Relaxed structures: amorphous B41Si40Ti19 oxide

A learned potential made each cell by melting and quenching, and DFT then relaxed it at 0 K.

A cell of the glass, with its volume free (B14O63Si14Ti7), relaxed in r2SCAN+rVV10:
98
Lattice="11.0978 0 0 0 11.0978 0 0 0 11.0978" pbc="T T T"
O 7.301 8.992 0.04
Ti 6.479 5.445 0.072
O 7.881 4.268 0.269
B 10.497 8.102 0.278
O 1.573 11.037 0.257
O 9.1 0.238 0.526
O 0.191 9.176 0.481
B 2.3 3.481 0.648
B 7.788 0.103 0.732
B 2.851 10.975 0.75
O 1.383 2.586 1.153
O 10.561 4.295 1.31
O 5.175 5.575 1.318
O 10.338 7.176 1.299
O 7.596 6.827 1.41
O 2.738 4.501 1.455
Si 7.283 8.571 1.621
O 7.411 10.514 1.901
O 3.135 0.043 2.063
Si 0.193 3.093 2.129
Si 9.047 7.008 2.244
Si 3.915 5.228 2.26
O 5.817 8.617 2.353
O 10.118 1.994 2.468
O 8.583 8.531 2.65
O 3.32 6.612 2.873
B 5.091 9.521 3.049
O 7.498 1.686 3.093
Si 6.997 0.171 3.295
O 9.295 5.978 3.423
O 5.439 10.825 3.394
O 4.403 4.284 3.478
Si 8.984 2.199 3.609
O 0.768 3.496 3.592
O 3.881 9.142 3.563
Ti 2.927 0.036 3.949
O 2.275 1.699 4.033
O 8.834 3.735 3.97
Si 3.451 7.641 4.084
O 1.395 10.177 4.134
B 8.819 5.05 4.31
B 1.457 2.689 4.471
O 7.723 10.677 4.602
O 2.004 7.921 4.745
B 1.079 9.003 4.714
B 4.446 4.338 4.845
O 9.362 1.3 4.922
O 4.549 7.153 5.143
B 8.713 0.198 5.402
O 5.678 4.118 5.42
O 11.058 8.68 5.399
O 8.309 5.428 5.508
O 3.335 4.621 5.575
O 6.431 8.505 5.73
O 3.695 10.97 5.707
O 1.365 2.954 5.807
O 0.856 5.56 5.769
B 5.654 7.415 5.926
Si 1.884 4.411 6.283
Ti 0.581 7.225 6.425
Ti 6.846 4.954 6.49
O 8.774 10.745 6.621
O 5.982 6.48 6.877
Ti 7.186 9.766 6.853
B 4.339 10.819 6.9
O 5.744 10.827 6.973
O 2.025 7.532 7.475
O 10.401 7.026 7.696
O 1.98 4.456 7.893
O 4.484 3.449 7.984
O 7.132 3.955 7.981
O 3.681 10.618 8.111
O 7.486 8.888 8.418
Si 5.876 3.32 8.797
O 6.166 1.779 9.13
Ti 3.345 4.398 9.086
Si 2.345 7.301 9.062
O 8.32 0.761 9.215
O 3.526 6.22 9.322
Si 10.537 6.697 9.267
Si 3.851 9.852 9.542
O 9.922 5.246 9.609
O 5.215 8.998 9.551
Si 6.685 8.381 9.736
O 2.654 8.757 9.697
B 7.108 1.074 9.782
O 0.997 6.708 9.751
O 6.663 6.776 9.937
O 10.853 10.874 9.879
O 5.498 4.238 10.095
Si 9.651 0.796 10.173
O 9.856 7.862 10.177
O 10.028 2.359 10.316
O 2.705 3.395 10.458
Ti 9.597 4.032 10.887
B 0.521 10.336 10.917
O 3.841 10.759 10.892
O 6.816 0.674 11.072

A cell of the glass, with its volume free (B14O63Si14Ti7), relaxed in r2SCAN+rVV10:
98
Lattice="10.8285 0 0 0 10.8285 0 0 0 10.8285" pbc="T T T"
O 8.996 7.449 0.032
O 4.466 7.314 0.122
O 1.732 8.734 0.082
O 7.406 4.762 0.249
O 2.675 5.133 0.228
O 0.301 5.557 0.395
O 2.922 2.44 1.202
Si 1.302 2.159 1.318
O 5.111 4.053 1.347
Ti 3.954 6.223 1.435
Si 6.746 4.016 1.52
O 7.269 2.504 1.604
Si 9.226 7.696 1.607
Si 1.503 8.481 1.68
O 0.817 0.72 1.791
Ti 1.336 5.196 1.795
O 10.768 8.083 1.939
O 2.327 7.064 1.973
O 8.214 8.865 1.994
Si 3.858 3.324 2.176
O 0.769 3.423 2.288
O 8.586 0.529 2.504
O 8.741 6.427 2.464
O 3.132 4.705 2.637
O 2.061 9.654 2.589
O 5.134 6.804 2.664
O 6.234 10.367 2.843
B 1.398 0.093 2.984
Si 7.995 1.948 2.959
O 7.059 4.63 2.983
Si 7.822 10.04 2.986
O 4.39 2.298 3.351
O 9.297 2.797 3.4
O 2.357 1.101 3.495
O 0.551 5.559 3.526
B 3.671 1.107 3.66
Si 7.961 5.768 3.728
B 5.335 10.036 3.81
O 0.375 10.648 3.971
Ti 10.487 3.895 4.085
O 4.334 0.036 4.191
O 6.966 1.92 4.198
Si 5.399 7.247 4.207
O 5.473 8.834 4.432
O 8.222 9.773 4.542
O 9.165 5.147 4.639
O 6.86 6.619 4.584
O 9.6 7.883 4.74
Ti 0.186 6.774 4.925
O 1.751 7.669 4.943
O 4.014 6.872 4.996
B 9.331 9.186 5.069
O 4.603 4.106 5.332
B 0.488 10.403 5.287
Ti 5.823 2.748 5.385
B 3.034 7.748 5.432
O 0.356 3.487 5.72
O 10.224 9.817 5.912
O 1.599 10.68 6.044
O 7.013 3.708 6.328
O 2.558 4.658 6.314
B 3.916 4.771 6.302
O 3.334 8.663 6.392
O 0.275 5.962 6.52
O 5.223 1.566 6.608
Si 1.04 4.537 6.797
Si 2.562 9.922 7.079
O 8.903 2.668 7.257
O 4.573 5.482 7.285
B 7.724 3.348 7.412
O 3.655 0.117 7.638
B 4.881 0.7 7.608
O 8.74 0.362 7.754
B 9.356 1.57 7.92
B 4.103 6.371 8.207
O 8.778 8.114 8.324
O 1.738 9.331 8.339
O 0.966 4.305 8.42
O 5.799 0.442 8.6
O 7.298 3.685 8.681
O 2.806 6.361 8.679
O 4.979 7.329 8.658
O 10.416 1.661 8.789
Ti 8.773 9.842 8.948
O 9.05 5.538 9.084
O 0.279 7.283 9.256
Si 9.436 7.059 9.366
B 5.997 10.23 9.47
Si 0.864 8.852 9.568
Ti 1.506 5.555 9.682
Si 8.298 4.286 9.802
B 4.823 8.02 9.83
O 10.374 9.76 9.809
B 10.487 2.47 9.888
O 5.016 9.366 9.871
O 7.277 10.038 9.939
O 9.414 3.233 10.289
O 0.781 2.435 10.644

A cell of the glass, with its volume free (B16O66Si15Ti6), relaxed in r2SCAN+rVV10:
103
Lattice="11.2099 0 0 0 11.2099 0 0 0 11.2099" pbc="T T T"
B 10.052 4.247 0.239
O 7.139 9.826 0.201
O 10.507 0.409 0.345
B 6.224 5.419 0.295
O 7.132 6.454 0.292
Si 8.748 6.599 0.331
O 4.742 0.415 0.353
O 2.948 4.367 0.691
B 5.459 1.506 0.811
O 2.325 10.546 0.778
O 6.816 1.323 0.974
O 4.9 2.669 1.145
O 5.372 5.249 1.359
O 10.43 4.316 1.544
Si 4.252 4.069 1.581
Ti 7.169 10.893 1.653
Si 10.346 0.285 1.939
O 9.27 6.656 1.865
O 3.55 8.433 2.235
O 8.852 11.02 2.325
Ti 2.402 9.8 2.393
Si 10.333 5.606 2.535
O 0.18 10.316 2.509
O 0.584 6.254 2.586
O 10.785 1.629 2.711
O 5.86 10.655 2.891
O 3.815 3.946 3.112
B 3.801 7.445 3.183
O 1.14 8.476 3.286
B 11.186 9.221 3.35
O 3.498 10.905 3.302
O 2.749 6.679 3.603
B 1.289 6.968 3.57
O 5.061 7.356 3.733
B 4.773 10.515 3.703
O 1.454 3.026 3.949
O 9.733 5.108 3.933
O 10.099 8.98 4.069
Si 0.166 2.072 4.153
Si 2.964 3.47 4.392
O 7.586 8.888 4.849
O 0.578 0.699 4.907
O 0.797 6.727 4.911
O 4.911 9.894 4.919
O 10.219 2.795 5.031
O 3.74 2.209 5.067
Ti 5.853 8.315 5.063
Si 9.564 4.247 5.28
Si 9.12 8.744 5.35
O 2.897 4.643 5.486
O 7.958 4.205 5.649
O 2.025 9.92 5.705
Ti 2.243 6.311 5.837
O 9.281 7.248 5.897
O 3.246 7.896 5.918
Si 1.333 0.101 6.202
B 3.638 1.583 6.273
B 3.047 9.191 6.28
O 9.584 9.771 6.52
B 7.304 4.913 6.634
O 10.301 4.973 6.556
O 5.861 7.359 6.593
O 2.433 1.139 6.755
O 5.938 4.99 6.763
O 4.759 1.37 7.003
Si 9.475 6.246 7.147
B 5.371 6.198 7.16
O 3.781 9.743 7.31
O 0.274 10.952 7.364
O 7.323 1.91 7.546
O 8.017 5.645 7.561
O 1.776 6.165 7.6
B 10.424 10.121 7.553
O 4.34 6.224 8.043
Si 5.861 1.47 8.128
O 10.016 7.083 8.404
B 8.162 2.151 8.613
Si 2.885 6.596 8.69
O 9.269 1.393 8.794
O 7.825 8.711 8.785
O 10.252 9.647 8.842
O 6.157 0.07 8.899
Si 3.659 9.387 8.875
O 2.617 8.169 9.015
O 5.462 2.64 9.223
Si 9.35 8.333 9.206
O 0.952 1.692 9.311
O 7.774 3.099 9.551
O 5.031 8.851 9.565
O 3.197 10.76 9.579
B 6.453 3.458 9.738
Ti 6.593 9.706 9.684
O 2.041 3.744 9.774
B 1.902 2.409 9.985
Ti 10.556 1.511 10.08
O 2.837 5.91 10.147
O 6.113 4.56 10.443
B 2.631 4.657 10.612
O 10.362 3.122 10.751
O 9.382 5.269 10.835
O 9.313 7.913 10.772
O 2.66 1.767 10.918
Si 3.217 0.266 11.012

A cell of the glass, with its volume free (B14O63Si14Ti7), relaxed in r2SCAN+rVV10:
98
Lattice="10.9336 0 0 0 10.9336 0 0 0 10.9336" pbc="T T T"
O 3.898 3.807 0.002
Si 6.769 7.513 0.127
O 6.416 3.392 0.383
O 5.209 7.851 0.44
O 7.725 8.754 0.448
O 4.173 10.568 0.359
O 10.395 9.044 0.537
Ti 0.746 7.674 0.574
Si 8.96 9.778 0.674
O 7.336 6.164 0.829
Si 5.022 3.569 1.165
O 1.573 6.151 1.349
Ti 3.973 0.519 1.921
O 4.662 2.201 1.946
O 9.707 6.862 2.008
O 8.744 10.425 2.145
O 5.086 4.795 2.24
Si 8.156 6.276 2.201
O 2.21 0.724 2.25
O 2.137 4.113 2.477
B 1.829 5.456 2.464
O 0.546 8.149 2.823
O 8.343 4.858 2.917
O 7.397 7.433 3.017
B 10.156 7.738 2.976
B 1.578 1.422 3.256
O 4.608 10.428 3.261
O 6.874 0.887 3.432
O 0.284 1.169 3.504
O 2.992 8.462 3.52
B 2.766 3.517 3.559
B 4.725 4.976 3.563
Si 8.079 10.74 3.588
O 1.82 6.066 3.72
Si 1.672 7.662 3.928
B 10.039 1.57 4.047
O 2.326 2.316 4.004
O 9.674 2.896 4.049
O 9.462 8.145 4.037
B 8.005 8.123 4.11
O 6.971 3.103 4.21
Si 8.388 3.864 4.181
O 3.84 4.116 4.161
B 6.488 1.834 4.327
O 5.218 6.035 4.292
O 7.504 9.43 4.321
Si 3.845 9.556 4.373
O 9.182 0.599 4.488
O 2.87 10.532 5.198
O 7.619 7.225 5.332
O 5.638 1.523 5.37
O 4.775 8.678 5.377
O 1.294 7.974 5.457
O 8.486 4.719 5.557
Ti 5.655 7.146 5.642
Si 8.603 6.189 6.18
O 10.121 6.637 6.187
O 0.797 10.697 6.3
B 2.149 10.81 6.32
B 5.243 2.313 6.412
O 5.472 3.654 6.476
Si 0.428 7.505 6.743
O 5.052 6.143 7.04
O 0.942 2.399 7.304
O 2.808 0.22 7.489
O 4.611 1.768 7.5
O 6.536 8.271 7.474
O 9.255 0.007 7.556
O 7.91 6.28 7.632
O 10.805 8.739 7.624
Si 10.785 10.379 7.612
Si 5.034 4.661 7.678
O 1.332 6.509 7.656
B 3.477 1.261 8.005
B 7.13 7.239 8.204
O 3.557 4.37 8.312
B 5.946 9.27 8.326
O 10.216 4.617 8.409
O 6.706 10.335 8.642
O 4.698 9.053 8.849
O 0.51 0.123 8.924
Ti 8.118 0.548 8.91
Ti 0.741 1.965 8.865
O 6.01 4.491 8.944
O 7.119 2.099 9.043
Ti 0.719 5.457 8.996
O 2.968 1.892 9.184
O 9.835 2.405 9.229
B 9.479 3.71 9.166
O 6.88 7.189 9.504
Si 3.086 3.509 9.599
Si 6.98 3.52 9.805
O 1.507 3.854 9.78
O 8.43 4.218 9.865
O 0.097 6.636 10.16
O 8.771 0.002 10.478
Ti 4 8.933 10.548
O 2.281 8.381 10.82

A cell of the glass, with its volume free (B14O63Si14Ti7), relaxed in r2SCAN+rVV10:
98
Lattice="11.2007 0 0 0 11.2007 0 0 0 11.2007" pbc="T T T"
O 8.498 0.307 0.106
Si 6.978 0.621 0.521
Ti 8.717 6.308 0.502
O 10.289 10.054 0.634
O 6.067 10.489 0.579
O 1.889 4.123 0.678
O 2.794 10.514 0.662
Si 2.55 5.604 0.818
Ti 4.469 9.679 0.763
B 10.038 4.177 0.861
O 7.116 5.63 0.891
Ti 1.206 2.527 1.021
O 10.631 2.954 0.969
B 6.199 4.656 0.99
O 4.203 2.089 1.052
O 1.591 6.616 1.641
O 3.9 5.445 1.687
O 9.423 7.55 1.674
O 7.003 1.323 1.986
B 3.526 1.428 2.038
O 9.543 4.82 2.011
O 4.611 8.566 2.141
Ti 10.338 9.005 2.127
O 5.827 4.272 2.274
O 2.243 1.82 2.362
B 4.59 4.735 2.631
B 1.731 7.554 2.644
O 4.144 0.341 2.652
O 0.809 8.555 2.688
O 9.567 9.876 3.523
Si 9.472 4.327 3.561
O 2.758 7.51 3.569
Ti 7.187 1.825 3.7
O 8.315 3.212 3.696
Si 4.127 8.372 3.671
O 10.909 3.632 3.883
O 4.152 4.49 3.895
B 3.763 11.133 3.924
O 10.525 1.045 4.238
O 3.87 9.843 4.322
O 5.629 2.328 4.496
O 9.243 5.588 4.514
O 5.313 7.652 4.486
O 7.986 0.481 4.643
Si 9.486 11.044 4.632
O 3.317 0.902 4.749
Si 10.954 2.43 4.967
Si 5.072 3.756 5.029
O 7.641 7.775 5.069
B 6.324 7.951 5.368
O 6.396 4.615 5.461
O 1.244 2.335 5.553
Si 2.226 1.091 5.897
Ti 8.912 6.726 5.865
O 1.325 10.95 5.975
O 9.859 2.776 6.11
O 9.929 10.49 6.107
O 4.163 3.715 6.374
O 10.589 7.14 6.484
O 5.957 8.402 6.613
Si 7.003 4.526 6.977
Si 0.111 10.566 6.973
O 8.053 5.75 7.119
O 2.965 1.396 7.289
B 9.133 2.764 7.277
O 7.822 3.165 7.281
B 4.394 4.433 7.53
O 0.511 9.186 7.671
Si 0.157 7.62 7.835
O 8.037 8.369 7.85
B 6.659 8.505 7.772
O 5.694 4.669 7.948
O 0.017 0.509 8.12
O 3.318 4.926 8.202
O 1.464 6.778 8.251
O 9.728 2.346 8.42
B 11.009 1.837 8.459
O 4.031 7.393 8.569
O 0.879 2.577 8.83
Si 2.868 6.309 8.908
O 5.978 8.74 8.93
Ti 2.515 1.678 8.987
O 10.28 7.54 9.04
B 4.768 8.242 9.338
Si 8.869 8.29 9.276
O 2.774 11.109 9.532
O 3.931 2.586 9.71
O 9.067 9.809 9.788
O 8.132 7.386 10.378
O 2.754 6.128 10.514
O 4.335 8.571 10.582
O 6.266 1.615 10.654
B 2.366 0.043 10.822
Si 4.999 2.586 10.913
O 1.595 1.223 10.982
O 9.799 4.95 10.969
B 9.292 10.449 10.976
O 5.626 4.067 11.107

A cell of the glass, with its volume free (B16O66Si14Ti7), relaxed in r2SCAN+rVV10:
103
Lattice="10.989 0 0 0 10.989 0 0 0 10.989" pbc="T T T"
O 2.457 0.016 0.055
Ti 5.39 4.612 0.142
O 8.795 6.085 0.247
O 0.185 1.874 0.25
Si 5.398 1.362 0.415
O 5.779 6.468 0.476
Ti 0.756 0.196 0.632
O 5.712 2.897 0.758
O 7.979 9.396 0.879
B 10.223 2.503 1.014
O 9.128 1.754 1.358
Si 0.726 4.69 1.381
B 8.129 5.94 1.425
O 10.393 3.753 1.513
B 4.898 6.587 1.508
O 4.76 0.606 1.718
O 2.647 1.783 1.917
O 4.111 7.598 1.874
O 7.701 4.764 1.966
O 0.273 6.11 2.008
O 4.769 5.262 2.091
Si 8.479 8.58 2.144
B 3.487 0.677 2.168
O 1.93 4.045 2.243
O 7.956 7.046 2.233
O 10.092 8.525 2.205
O 0.657 10.869 2.439
B 8.407 1.742 2.508
B 2.731 2.988 2.549
O 7.569 0.681 2.707
Si 0.161 7.473 2.913
O 2.993 10.661 2.945
O 1.643 8.061 3.061
B 1.652 10.668 3.35
O 3.694 3.111 3.515
O 7.675 9.198 3.485
O 8.514 2.634 3.55
Ti 3.41 7.64 3.644
Ti 7.828 4.305 3.746
Ti 4.469 4.699 3.825
O 5.458 7.555 4.108
O 3.244 5.958 4.231
Ti 7.375 0.204 4.436
O 10.44 7.229 4.36
O 6.176 4.425 4.46
Si 6.748 8.304 4.574
O 1.439 10.567 4.7
O 8.963 5.197 4.834
O 6.335 1.503 5.195
O 3.176 8.574 5.193
Si 9.309 6.696 5.383
O 7.879 7.506 5.401
O 6.288 9.743 5.382
O 8.791 0.204 5.492
Si 2.551 9.945 5.717
O 3.899 10.848 5.996
O 10.8 2.215 6.102
O 1.44 3.891 6.138
O 3.724 3.903 6.347
B 6.024 1.708 6.523
B 0.225 3.439 6.564
Si 5.28 10.288 6.618
Ti 9.621 1.11 6.867
B 4.976 4.015 6.899
O 9.903 6.815 6.864
O 5.77 2.926 7.049
B 2.502 4.032 6.969
O 1.815 9.724 7.132
O 5.998 0.575 7.32
O 5.353 5.255 7.3
O 10.485 4.15 7.461
O 7.956 4.922 7.576
O 5.162 9.064 7.625
O 8.632 2.336 7.789
O 10.424 0.117 8.124
Si 9.046 3.869 8.164
B 9.966 7.242 8.158
O 2.347 4.157 8.333
Si 6.622 5.51 8.276
O 10.186 8.557 8.41
B 2.336 9.91 8.373
O 6.734 7.113 8.522
O 2.822 0.157 8.719
Si 5.576 8.18 8.93
O 9.856 6.37 9.194
O 2.414 8.873 9.245
Si 9.951 9.947 9.167
O 4.245 7.358 9.3
B 2.903 7.607 9.288
O 2.062 6.551 9.366
O 8.363 10.172 9.412
O 6.4 4.676 9.635
Si 2.321 4.989 9.729
O 9.177 4.184 9.771
B 3.215 0.477 9.996
B 9.283 5.528 10.092
O 6.039 9.182 10.091
O 4.315 1.245 10.183
O 3.71 4.651 10.49
Si 7.274 10.093 10.6
O 10.766 10.085 10.558
O 1.126 4.7 10.794
O 6.725 0.568 10.955
